Relaxed structures from a DFT study of a Ga dangling bond (backed by three N) near the interface of Al2O3 on Al0.25Ga0.75N(0001)

They can include metastable forms and reference structures, such as a clean host or a free molecule. Learned potentials proposed many of the starting structures, and made any amorphous part.

A reaction's end (Al71Ga56H5N75O79, charge +1), relaxed in r2SCAN:
286
Lattice="11.4785 0 0 -0.4415 11.47 0 -0.3357 -0.4538 23.5157" pbc="T T T"
N 3.487 0.886 0.02
N 5.574 3.178 0.046
N 2.526 3.999 0.126
N 10.944 4.795 0.121
N 7.839 5.495 0.073
N 0.797 10.091 0.067
N 0.35 1.683 0.205
N 8.717 2.399 0.159
N 4.707 6.29 0.209
N 6.916 8.595 0.193
N 6.532 0.164 0.326
N 1.73 7.08 0.282
N 10.035 7.845 0.334
N 3.944 9.329 0.26
N 9.109 10.923 0.338
Al 5.17 1.458 0.731
Ga 2.176 2.179 0.724
Ga 7.344 3.72 0.692
Ga 10.469 3.006 0.754
Ga 4.318 4.463 0.769
Ga 1.216 5.253 0.807
Ga 9.565 6 0.813
Ga 6.535 6.763 0.783
Al 3.481 7.573 0.847
Ga 2.56 10.623 0.761
Ga 10.952 11.338 0.811
Al 8.278 0.72 0.888
Ga 0.35 8.352 0.853
Ga 8.661 9.093 0.905
Al 5.66 9.837 0.866
N 5.164 1.39 2.682
N 2.144 2.166 2.704
N 10.506 2.967 2.713
N 7.391 3.723 2.697
N 4.308 4.487 2.732
N 6.515 6.796 2.742
N 3.389 7.556 2.737
N 2.543 10.666 2.726
N 8.232 0.681 2.772
N 1.231 5.301 2.762
N 9.604 6.011 2.771
N 0.386 8.303 2.798
N 8.717 9.09 2.826
N 5.653 9.891 2.757
N 10.939 11.369 2.759
Al 6.494 0.182 3.345
Al 3.433 0.929 3.334
Ga 5.63 3.192 3.32
Ga 2.539 3.973 3.341
Ga 3.859 9.361 3.345
Ga 0.358 1.696 3.353
Ga 8.727 2.473 3.359
Ga 10.942 4.744 3.38
Ga 7.824 5.5 3.359
Ga 4.744 6.281 3.351
Al 1.674 7.041 3.374
Ga 10.062 7.803 3.381
Ga 6.944 8.575 3.405
Ga 0.8 10.111 3.395
Ga 9.155 10.89 3.396
N 6.515 0.174 5.257
N 3.396 0.892 5.257
N 0.305 1.718 5.32
N 8.776 2.469 5.333
N 5.638 3.211 5.286
N 2.536 3.971 5.3
N 10.92 4.699 5.346
N 7.804 5.538 5.319
N 4.788 6.309 5.313
N 1.657 7.03 5.276
N 10.027 7.832 5.338
N 3.83 9.381 5.302
N 0.817 10.121 5.346
N 6.982 8.555 5.363
N 9.162 10.835 5.363
Ga 8.278 0.675 5.929
Ga 5.162 1.429 5.893
Ga 2.091 2.188 5.941
Al 10.501 2.954 5.948
Ga 7.406 3.732 5.916
Ga 4.311 4.504 5.886
Ga 1.216 5.249 5.947
Ga 9.6 6.019 5.917
Al 6.522 6.799 5.909
Ga 3.421 7.573 5.91
Ga 0.34 8.32 5.932
Al 8.727 9.075 5.927
Ga 5.622 9.855 5.904
Al 2.543 10.626 5.921
Ga 11.387 -0.086 5.954
N 4.264 4.49 7.833
N 6.528 6.801 7.802
N 8.748 9.084 7.833
N 2.56 10.601 7.826
N -0.06 -0.057 7.925
N 8.277 0.697 7.934
N 5.144 1.444 7.854
N 2.05 2.222 7.927
N 10.495 2.899 7.87
N 7.434 3.696 7.884
N 1.246 5.218 7.93
N 9.612 6.003 7.866
N 3.425 7.612 7.867
N 0.342 8.308 7.886
N 5.572 9.861 7.863
Al 8.751 2.463 8.444
Ga 5.618 3.235 8.436
Ga 4.75 6.292 8.414
Ga 6.954 8.606 8.439
Ga 6.457 0.174 8.459
Ga 3.379 0.915 8.508
Al 0.33 1.684 8.545
Al 2.568 3.964 8.479
Ga 10.907 4.72 8.506
Ga 7.836 5.524 8.47
Ga 1.674 7.045 8.502
Ga 10.058 7.777 8.505
Al 3.84 9.363 8.463
Ga 0.806 10.082 8.533
Ga 9.213 10.852 8.471
N 4.763 6.272 10.337
N 8.775 2.45 10.381
N 5.598 3.264 10.376
N 2.652 3.972 10.393
N 7.811 5.53 10.426
N 6.929 8.696 10.377
N 3.839 9.403 10.36
N 6.437 0.195 10.474
N 3.36 0.88 10.483
N 0.3 1.674 10.501
N 10.869 4.688 10.482
N 1.686 7.023 10.478
N 10.057 7.749 10.454
N 0.837 10.037 10.501
N 9.211 10.871 10.475
Ga 8.257 0.652 10.719
Ga 7.385 3.725 10.925
Ga 1.234 5.196 10.89
Ga 5.096 1.524 11.035
Al 4.378 4.559 10.993
Ga 6.493 6.857 10.968
Ga 3.484 7.585 10.976
Ga 8.738 9.071 11.011
Al 5.563 9.876 10.986
Ga 2.084 2.227 11.075
Al 10.478 2.93 11.065
Ga 0.336 8.247 11.148
Al 2.541 10.586 11.111
Ga -0.041 -0.183 11.2
Ga 9.54 6.002 11.19
O 7.345 3.311 12.738
O 1.179 4.996 12.718
O 6.596 7.352 12.728
O 5.306 9.918 12.727
H 7.146 11.028 12.736
O 4.76 4.757 12.754
O 3.876 7.478 12.777
O 9.074 8.934 12.824
H 8.272 -0.171 12.891
O 4.736 2.014 12.851
O 10.414 2.988 12.879
O 2.567 10.762 12.9
O 1.876 2.427 12.993
O 8.998 6.088 13.021
O 0.239 7.868 13.045
O -0.264 10.728 12.996
Al 5.698 3.373 13.639
Al 8.154 7.631 13.571
Al 0.525 3.584 13.682
Al 5.315 8.301 13.709
Al 8.773 2.896 13.77
Al 4.005 6.034 13.803
Al 0.856 6.375 13.79
Al 4.132 10.756 13.857
Al 3.32 2.161 13.995
Al 10.578 9.165 13.965
Al 1.142 11.133 14.184
O 8.708 1.249 14.471
O -0.347 5.342 14.592
O 2.425 6.162 14.655
O 5.583 0.399 14.805
O 4.173 3.519 14.849
Al 9.354 5.711 14.821
O 6.971 8.574 14.756
O 5.113 6.782 14.918
O 4.241 9.314 14.873
O 3.146 0.649 14.968
O 9.617 7.606 14.988
O 0.469 0.794 15.064
O 6.739 2.912 15.077
O 9.053 3.957 15.086
O 0.745 9.628 15.115
O 9.481 10.2 15.101
Al 10.186 0.455 15.213
Al 7.079 1.087 15.421
O 0.886 3.356 15.406
O 7.533 5.858 15.522
Al 8.018 9.553 15.848
Al 6.518 7.243 16.019
Al 7.506 4.149 16.202
Al -0.098 4.749 16.339
Al 4.547 0.758 16.36
Al 2.37 6.359 16.425
O 7.308 11.044 16.396
Al 0.554 1.936 16.552
Al 4.352 3.863 16.596
Al 4.037 9.037 16.569
O 10.275 1.34 16.71
O 2.525 8.107 16.732
O 9.758 5.701 16.816
Al 0.993 9.109 16.776
O 0.745 6.168 16.858
Al 9.657 7.48 16.925
O 6.177 1.354 17.025
O 7.995 8.177 16.978
O 3.822 2.26 17.128
O 5.935 4.423 17.227
O 5.319 7.952 17.226
O 3.269 5.113 17.29
O 10.805 8.794 17.303
O 3.971 10.671 17.3
O -0.195 3.419 17.552
O 8.493 3.717 17.68
Al 7.178 0.302 17.933
O 1.507 1.318 17.978
Al 9.617 2.397 17.95
O 1.571 9.809 18.36
O 8.502 1.116 18.649
Al 9.081 5.258 18.57
Al 3.274 2.237 18.813
O 9.726 7.122 18.865
Al 5.07 7.586 18.95
Al 10.277 9.22 18.982
Al 1.523 -0.08 19.097
Al 5.89 4.551 19.058
O 5.909 10.719 19.086
O 2.108 3.591 19.209
O 8.679 10.027 19.211
Al 4.091 10.578 19.223
O -0.633 10.932 19.177
Al 0.282 3.372 19.341
Al 2.924 5.224 19.251
O 4.647 5.922 19.302
O 3.745 8.739 19.26
O 1.685 6.567 19.356
O 3.397 0.53 19.469
O 10.568 2.064 19.473
O 4.79 3.191 19.523
O 10.646 4.85 19.497
Al 1.947 8.372 19.528
Al 9.85 0.4 19.575
O 7.526 5.134 19.578
Al -0.181 6.581 19.703
Al 7.106 9.612 19.732
O 6.497 8.018 19.81
O 0.118 8.435 19.956
O 1.58 -0.343 21.02
O 6.707 1.989 21.221
O 0.542 3.529 21.222
O 3.037 5.04 21.176
O 3.984 10.533 21.194
O 9.292 0.531 21.298
O 2.047 8.589 21.349
O 3.401 2.205 21.43
Al 5.221 2.849 21.419
O 5.786 4.675 21.421
O 8.927 3.766 21.474
Al 7.583 5.048 21.517
O 10.812 6.29 21.465
O 7.226 9.682 21.503
Al 3.177 0.378 21.553
O 8.012 6.844 21.611
O 4.817 7.558 21.599
O 10.014 9.199 21.624
Al 0.47 9.519 21.631
Al 10.586 4.465 21.719
Al 8.324 2.038 21.776
Al 2.234 3.555 21.759
Al 6.619 7.994 21.759
Al 4.462 5.812 21.856
Al 3.668 8.924 21.909
Al 9.621 7.461 22.022
Al 8.741 10.398 22.034
H 0.007 1.205 22.698
H 6.226 -0.308 22.815
H 1.359 6.648 22.776

A reaction's end (Al71Ga56H5N75O79, charge +1), relaxed in HSE06:
286
Lattice="11.4785 0 0 -0.4415 11.47 0 -0.3357 -0.4538 23.5157" pbc="T T T"
N 3.487 0.887 0.016
N 5.573 3.18 0.042
N 2.527 3.998 0.121
N 10.948 4.794 0.127
N 7.84 5.495 0.076
N 0.797 10.092 0.068
N 0.352 1.683 0.21
N 8.72 2.4 0.164
N 4.708 6.29 0.213
N 6.916 8.594 0.193
N 6.531 0.164 0.326
N 1.732 7.081 0.287
N 10.037 7.846 0.333
N 3.943 9.33 0.258
N 9.111 10.923 0.334
Al 5.169 1.457 0.732
Ga 2.178 2.179 0.729
Ga 7.346 3.72 0.697
Ga 10.473 3.005 0.763
Ga 4.316 4.464 0.773
Ga 1.22 5.254 0.812
Ga 9.568 6.001 0.816
Ga 6.536 6.765 0.787
Ga 2.562 10.624 0.762
Ga 10.952 11.34 0.815
Al 8.278 0.719 0.89
Al 3.482 7.574 0.853
Ga 0.352 8.352 0.858
Ga 8.662 9.095 0.905
Al 5.66 9.836 0.868
N 5.164 1.393 2.677
N 2.146 2.167 2.704
N 10.508 2.967 2.715
N 7.391 3.723 2.695
N 4.309 4.487 2.731
N 6.517 6.795 2.742
N 3.392 7.558 2.739
N 2.545 10.667 2.723
N 8.235 0.681 2.769
N 1.234 5.299 2.764
N 9.605 6.01 2.771
N 0.387 8.305 2.799
N 8.718 9.088 2.821
N 5.653 9.888 2.754
N 10.942 11.369 2.758
Al 6.495 0.181 3.341
Al 3.435 0.928 3.336
Ga 5.632 3.192 3.323
Ga 2.543 3.972 3.347
Ga 3.86 9.364 3.347
Ga 0.359 1.695 3.357
Ga 8.728 2.473 3.358
Ga 10.944 4.744 3.384
Ga 7.825 5.499 3.362
Ga 4.747 6.281 3.353
Al 1.676 7.041 3.377
Ga 10.063 7.803 3.383
Ga 6.947 8.575 3.406
Ga 0.803 10.113 3.398
Ga 9.157 10.887 3.396
N 6.516 0.174 5.245
N 3.397 0.892 5.256
N 0.307 1.718 5.319
N 8.777 2.47 5.322
N 5.642 3.211 5.285
N 2.54 3.971 5.301
N 10.922 4.699 5.348
N 7.806 5.536 5.319
N 4.79 6.309 5.313
N 1.66 7.03 5.278
N 10.031 7.832 5.336
N 3.833 9.381 5.3
N 0.82 10.121 5.345
N 6.984 8.555 5.359
N 9.168 10.834 5.352
Ga 8.281 0.674 5.922
Ga 5.167 1.426 5.892
Ga 2.092 2.188 5.942
Al 10.499 2.952 5.95
Ga 7.411 3.727 5.921
Ga 4.315 4.502 5.888
Ga 1.219 5.247 5.947
Ga 9.6 6.02 5.918
Al 6.526 6.799 5.909
Ga 3.425 7.575 5.911
Ga 0.343 8.322 5.933
Al 8.73 9.077 5.926
Ga 5.626 9.859 5.904
Al 2.546 10.626 5.92
Ga 11.387 -0.086 5.957
N 5.151 1.442 7.847
N 4.268 4.49 7.833
N 6.531 6.799 7.801
N 8.751 9.088 7.827
N 2.563 10.6 7.825
N -0.056 -0.057 7.92
N 8.281 0.695 7.893
N 2.054 2.222 7.925
N 10.492 2.896 7.872
N 7.438 3.69 7.886
N 1.249 5.219 7.929
N 9.616 6.004 7.864
N 3.431 7.613 7.868
N 0.346 8.309 7.887
N 5.58 9.863 7.854
Ga 5.62 3.229 8.432
Ga 4.755 6.29 8.413
Ga 6.957 8.611 8.431
Ga 6.483 0.179 8.469
Ga 3.389 0.914 8.501
Al 0.33 1.682 8.539
Al 8.746 2.436 8.462
Al 2.571 3.964 8.475
Ga 10.906 4.715 8.498
Ga 7.841 5.52 8.463
Ga 1.678 7.046 8.498
Ga 10.057 7.783 8.498
Al 3.852 9.369 8.459
Ga 0.808 10.087 8.529
Ga 9.201 10.87 8.479
N 4.769 6.269 10.339
N 6.439 0.193 10.433
N 8.77 2.435 10.381
N 5.599 3.263 10.376
N 2.652 3.974 10.391
N 7.813 5.53 10.42
N 6.937 8.695 10.37
N 3.849 9.405 10.36
N 9.225 10.868 10.438
N 3.362 0.883 10.478
N 0.304 1.675 10.501
N 10.872 4.692 10.474
N 1.693 7.022 10.475
N 10.061 7.748 10.451
N 0.847 10.036 10.504
Ga 7.393 3.715 10.896
Ga 1.235 5.196 10.879
Ga 8.261 0.637 10.953
Ga 5.115 1.505 11.008
Al 10.469 2.93 11.033
Al 4.38 4.555 10.99
Ga 6.502 6.864 10.955
Ga 3.494 7.59 10.961
Ga 8.748 9.091 10.991
Al 5.583 9.897 10.978
Ga 2.088 2.226 11.06
Ga 0.34 8.245 11.131
Al 2.552 10.591 11.101
Ga -0.05 -0.19 11.178
Ga 9.539 6.004 11.174
H 8.11 0.31 12.5
O 7.343 3.367 12.742
O 1.169 5.001 12.713
O 6.608 7.353 12.722
O 5.329 9.92 12.723
O 4.763 1.998 12.842
O 4.735 4.743 12.767
O 3.888 7.488 12.765
O 9.079 8.952 12.816
O 10.416 3.01 12.866
O 2.583 10.772 12.902
O 1.897 2.432 12.994
O 9.003 6.094 13.026
O 0.243 7.875 13.041
O -0.261 10.75 13.009
H 8.543 0.702 13.519
Al 5.7 3.362 13.632
Al 8.162 7.645 13.553
Al 8.786 3.005 13.725
Al 0.545 3.581 13.662
Al 5.33 8.305 13.687
Al 4.011 6.054 13.787
Al 0.856 6.38 13.782
Al 4.157 10.737 13.835
Al 10.587 9.167 13.941
Al 3.348 2.135 13.976
Al 1.165 11.119 14.183
O 8.766 1.225 14.378
O -0.351 5.373 14.598
O 2.431 6.161 14.643
O 6.976 8.579 14.749
O 5.545 0.401 14.822
Al 9.356 5.739 14.83
O 4.223 3.457 14.869
O 5.121 6.789 14.905
O 4.255 9.31 14.867
O 3.13 0.653 14.98
O 9.601 7.621 14.99
O 0.519 0.783 15.099
O 6.804 2.871 15.075
O 9.065 3.969 15.097
O 0.738 9.623 15.118
O 9.478 10.205 15.094
Al 10.284 0.416 15.235
O 0.859 3.364 15.393
Al 6.984 1.094 15.487
O 7.529 5.857 15.547
Al 8.01 9.564 15.833
Al 6.514 7.253 16.005
Al 7.515 4.155 16.216
Al -0.104 4.758 16.331
Al 4.476 0.741 16.376
Al 2.372 6.349 16.415
O 7.313 11.088 16.362
O 10.245 1.399 16.645
Al 0.564 1.962 16.558
Al 4.348 3.84 16.612
Al 4.032 9.024 16.556
O 2.521 8.099 16.719
O 9.757 5.715 16.817
Al 0.987 9.094 16.777
O 0.754 6.161 16.86
Al 9.641 7.493 16.929
O 7.986 8.206 16.975
O 6.122 1.326 17.065
O 3.791 2.253 17.16
O 5.938 4.385 17.233
O 5.316 7.946 17.222
O 3.272 5.106 17.282
O 10.797 8.797 17.306
O 3.95 10.65 17.3
O -0.188 3.427 17.551
O 8.503 3.726 17.684
Al 7.172 0.291 17.942
Al 9.624 2.407 17.945
O 1.466 1.309 17.983
O 1.56 9.798 18.36
O 8.512 1.108 18.619
Al 9.086 5.265 18.577
Al 3.307 2.249 18.868
O 9.72 7.123 18.865
Al 5.065 7.584 18.948
Al 10.276 9.22 18.991
Al 1.516 -0.084 19.093
Al 5.895 4.55 19.068
O 5.905 10.7 19.076
O 2.114 3.589 19.22
O 8.673 10.028 19.21
Al 4.079 10.564 19.22
O -0.642 10.931 19.183
Al 0.284 3.371 19.341
Al 2.923 5.226 19.253
O 4.648 5.917 19.29
O 3.737 8.729 19.258
O 1.681 6.565 19.359
O 3.39 0.521 19.459
O 10.561 2.066 19.461
O 4.804 3.192 19.539
O 10.65 4.853 19.488
Al 1.94 8.369 19.533
Al 9.844 0.402 19.577
O 7.529 5.13 19.581
Al -0.185 6.579 19.704
Al 7.106 9.602 19.735
O 6.488 8.015 19.812
O 0.114 8.429 19.959
O 1.579 -0.348 21.015
O 6.714 2.003 21.226
O 0.541 3.534 21.218
O 3.045 5.038 21.175
O 3.975 10.528 21.184
O 9.281 0.533 21.293
O 2.042 8.589 21.348
O 3.399 2.2 21.41
Al 5.229 2.856 21.445
O 5.788 4.683 21.424
O 8.932 3.769 21.481
Al 7.586 5.048 21.529
O 10.801 6.286 21.461
O 7.227 9.676 21.501
Al 3.172 0.37 21.554
O 8.009 6.845 21.613
O 4.814 7.556 21.599
O 10.013 9.199 21.62
Al 0.47 9.521 21.636
Al 10.587 4.465 21.733
Al 8.325 2.043 21.789
Al 2.235 3.556 21.755
Al 6.615 7.992 21.766
Al 4.462 5.812 21.865
Al 3.663 8.921 21.909
Al 9.619 7.461 22.024
Al 8.738 10.397 22.032
H 0.008 1.207 22.706
H 6.227 -0.311 22.818
H 1.366 6.651 22.784

A reaction's end (Al71Ga56H5N75O79, charge +1), relaxed in HSE06:
286
Lattice="11.4785 0 0 -0.4415 11.47 0 -0.3357 -0.4538 23.5157" pbc="T T T"
N 3.486 0.886 0.023
N 5.572 3.179 0.054
N 2.526 3.998 0.126
N 10.945 4.793 0.126
N 7.837 5.494 0.08
N 0.797 10.092 0.073
N 0.35 1.682 0.215
N 8.718 2.399 0.167
N 4.706 6.29 0.214
N 6.915 8.595 0.198
N 6.53 0.164 0.333
N 1.729 7.081 0.29
N 10.034 7.845 0.337
N 3.942 9.33 0.261
N 9.109 10.923 0.339
Al 5.168 1.458 0.735
Ga 2.177 2.179 0.728
Ga 7.343 3.718 0.695
Ga 10.47 3.006 0.761
Ga 4.315 4.464 0.772
Ga 1.217 5.253 0.809
Ga 9.565 6 0.814
Ga 6.533 6.764 0.785
Ga 2.561 10.624 0.763
Ga 10.951 11.339 0.816
Al 8.277 0.719 0.893
Al 3.481 7.574 0.852
Ga 0.35 8.352 0.857
Ga 8.66 9.095 0.906
Al 5.659 9.836 0.87
N 5.162 1.391 2.685
N 2.144 2.167 2.707
N 10.505 2.967 2.719
N 7.39 3.722 2.701
N 4.306 4.488 2.735
N 6.514 6.796 2.744
N 3.39 7.557 2.741
N 2.542 10.666 2.727
N 8.233 0.68 2.776
N 1.231 5.299 2.765
N 9.603 6.01 2.772
N 0.385 8.304 2.801
N 8.716 9.089 2.828
N 5.651 9.889 2.76
N 10.938 11.368 2.764
Al 6.493 0.181 3.345
Al 3.432 0.928 3.336
Ga 5.629 3.192 3.321
Ga 2.54 3.973 3.345
Ga 3.857 9.363 3.346
Ga 0.357 1.696 3.356
Ga 8.726 2.473 3.361
Ga 10.941 4.745 3.382
Ga 7.823 5.5 3.359
Ga 4.744 6.281 3.352
Al 1.673 7.04 3.375
Ga 10.061 7.802 3.382
Ga 6.944 8.574 3.406
Ga 0.801 10.112 3.397
Ga 9.154 10.887 3.399
N 6.514 0.174 5.258
N 3.394 0.892 5.259
N 0.304 1.717 5.321
N 8.774 2.468 5.335
N 5.637 3.211 5.287
N 2.536 3.971 5.303
N 10.919 4.7 5.348
N 7.803 5.537 5.32
N 4.787 6.309 5.315
N 1.656 7.029 5.278
N 10.027 7.831 5.339
N 3.829 9.38 5.302
N 0.816 10.121 5.348
N 6.98 8.555 5.363
N 9.163 10.835 5.365
Ga 8.278 0.674 5.929
Ga 5.16 1.429 5.891
Ga 2.089 2.189 5.942
Al 10.5 2.954 5.947
Ga 7.405 3.731 5.917
Ga 4.31 4.503 5.888
Ga 1.215 5.248 5.947
Ga 9.597 6.019 5.919
Al 6.521 6.798 5.909
Ga 3.42 7.574 5.91
Ga 0.34 8.32 5.932
Al 8.727 9.074 5.926
Ga 5.62 9.855 5.902
Al 2.542 10.626 5.92
Ga 11.387 -0.085 5.956
N 4.263 4.489 7.834
N 6.527 6.799 7.803
N 8.747 9.084 7.833
N 2.559 10.601 7.825
N -0.059 -0.057 7.926
N 8.276 0.695 7.935
N 5.142 1.444 7.851
N 2.049 2.222 7.927
N 10.493 2.9 7.87
N 7.431 3.696 7.883
N 1.245 5.218 7.93
N 9.611 6.002 7.867
N 3.425 7.611 7.867
N 0.342 8.307 7.886
N 5.572 9.86 7.86
Al 8.749 2.464 8.44
Ga 5.615 3.234 8.435
Ga 4.75 6.291 8.413
Ga 6.952 8.606 8.434
Ga 6.453 0.173 8.455
Ga 3.378 0.915 8.506
Al 0.328 1.684 8.545
Al 2.566 3.964 8.479
Ga 10.906 4.718 8.505
Ga 7.836 5.523 8.469
Ga 1.673 7.044 8.502
Ga 10.058 7.777 8.503
Al 3.84 9.363 8.459
Ga 0.807 10.082 8.532
Ga 9.214 10.852 8.467
N 4.765 6.271 10.337
N 8.772 2.45 10.377
N 5.597 3.263 10.374
N 2.649 3.973 10.393
N 7.809 5.529 10.425
N 6.93 8.697 10.372
N 3.838 9.403 10.356
N 6.436 0.196 10.465
N 3.358 0.882 10.479
N 0.298 1.674 10.503
N 10.866 4.69 10.479
N 1.687 7.022 10.478
N 10.057 7.749 10.452
N 0.838 10.035 10.499
N 9.213 10.871 10.469
Ga 8.258 0.651 10.703
Ga 7.383 3.724 10.923
Ga 1.231 5.195 10.89
Ga 5.095 1.522 11.028
Al 4.377 4.558 10.993
Ga 6.494 6.86 10.966
Ga 3.485 7.585 10.971
Ga 8.739 9.073 11.007
Al 5.562 9.877 10.981
Ga 2.083 2.228 11.074
Al 10.474 2.932 11.061
Ga 0.336 8.245 11.147
Al 2.542 10.589 11.107
Ga -0.04 -0.184 11.195
Ga 9.536 6.003 11.187
O 7.342 3.31 12.735
O 1.165 4.993 12.717
O 6.604 7.364 12.723
O 5.307 9.925 12.722
H 7.157 11.09 12.68
O 4.739 2.01 12.844
O 4.753 4.752 12.759
O 3.887 7.483 12.768
O 9.077 8.941 12.821
H 8.262 -0.084 12.885
O 10.407 2.988 12.876
O 2.57 10.767 12.897
O 1.883 2.43 12.994
O 8.998 6.098 13.02
O 0.241 7.866 13.044
O -0.257 10.729 12.994
Al 5.697 3.364 13.64
Al 8.16 7.639 13.569
Al 0.519 3.579 13.678
Al 5.323 8.309 13.702
Al 8.763 2.9 13.775
Al 4.014 6.047 13.795
Al 0.854 6.372 13.791
Al 4.133 10.758 13.855
Al 3.329 2.149 13.989
Al 10.583 9.17 13.961
Al 1.141 11.128 14.186
O 8.713 1.249 14.47
O -0.352 5.349 14.592
O 2.432 6.162 14.644
O 5.583 0.403 14.803
Al 9.351 5.719 14.821
O 6.978 8.577 14.752
O 4.186 3.493 14.855
O 5.12 6.794 14.91
O 4.25 9.318 14.871
O 3.152 0.641 14.963
O 9.609 7.611 14.989
O 0.474 0.789 15.072
O 6.755 2.91 15.071
O 9.05 3.967 15.083
O 0.742 9.624 15.116
O 9.489 10.204 15.097
Al 10.191 0.457 15.216
Al 7.083 1.083 15.418
O 0.863 3.353 15.402
O 7.532 5.862 15.535
Al 8.03 9.55 15.839
Al 6.521 7.252 16.013
Al 7.512 4.152 16.203
Al -0.103 4.748 16.334
Al 4.554 0.751 16.358
Al 2.376 6.35 16.417
O 7.318 11.041 16.386
Al 0.552 1.938 16.557
Al 4.358 3.848 16.601
Al 4.039 9.033 16.563
O 10.28 1.345 16.708
O 2.527 8.102 16.723
O 9.76 5.701 16.816
O 0.752 6.161 16.845
Al 0.991 9.095 16.774
Al 9.652 7.478 16.929
O 6.184 1.342 17.019
O 7.995 8.184 16.976
O 3.828 2.248 17.137
O 5.939 4.408 17.232
O 5.319 7.949 17.225
O 3.274 5.105 17.285
O 10.804 8.787 17.306
O 3.974 10.665 17.299
O -0.191 3.421 17.556
O 8.501 3.718 17.68
Al 7.186 0.29 17.923
O 1.505 1.322 17.987
Al 9.621 2.397 17.95
O 1.565 9.8 18.357
O 8.508 1.107 18.64
Al 9.085 5.253 18.574
Al 3.273 2.234 18.819
O 9.725 7.111 18.863
Al 5.067 7.588 18.95
Al 10.285 9.225 18.983
Al 1.526 -0.085 19.096
Al 5.89 4.549 19.061
O 5.913 10.715 19.081
O 2.11 3.59 19.217
O 8.685 10.024 19.227
Al 4.092 10.574 19.22
O -0.632 10.935 19.181
Al 0.282 3.371 19.343
Al 2.926 5.221 19.252
O 4.647 5.923 19.298
O 3.741 8.737 19.26
O 1.681 6.565 19.355
O 3.395 0.523 19.468
O 10.565 2.066 19.473
O 4.787 3.195 19.53
O 10.647 4.847 19.502
Al 1.943 8.37 19.53
Al 9.85 0.401 19.578
O 7.526 5.125 19.583
Al -0.186 6.578 19.706
Al 7.109 9.613 19.738
O 6.488 8.024 19.817
O 0.114 8.432 19.96
O 1.583 -0.349 21.019
O 6.708 2.004 21.232
O 0.543 3.532 21.223
O 3.041 5.039 21.177
O 3.981 10.53 21.192
O 9.286 0.533 21.3
O 2.044 8.588 21.349
O 3.402 2.201 21.43
Al 5.219 2.855 21.424
O 5.784 4.679 21.427
O 8.928 3.767 21.485
Al 7.582 5.045 21.523
O 10.803 6.288 21.465
O 7.229 9.679 21.508
Al 3.178 0.373 21.553
O 8.007 6.843 21.617
O 4.815 7.557 21.605
O 10.017 9.198 21.633
Al 0.471 9.519 21.636
Al 10.585 4.465 21.723
Al 8.322 2.041 21.786
Al 2.236 3.554 21.756
Al 6.616 7.994 21.764
Al 4.461 5.812 21.862
Al 3.665 8.923 21.909
Al 9.618 7.461 22.025
Al 8.741 10.397 22.034
H 0.005 1.206 22.711
H 6.225 -0.311 22.825
H 1.363 6.651 22.787
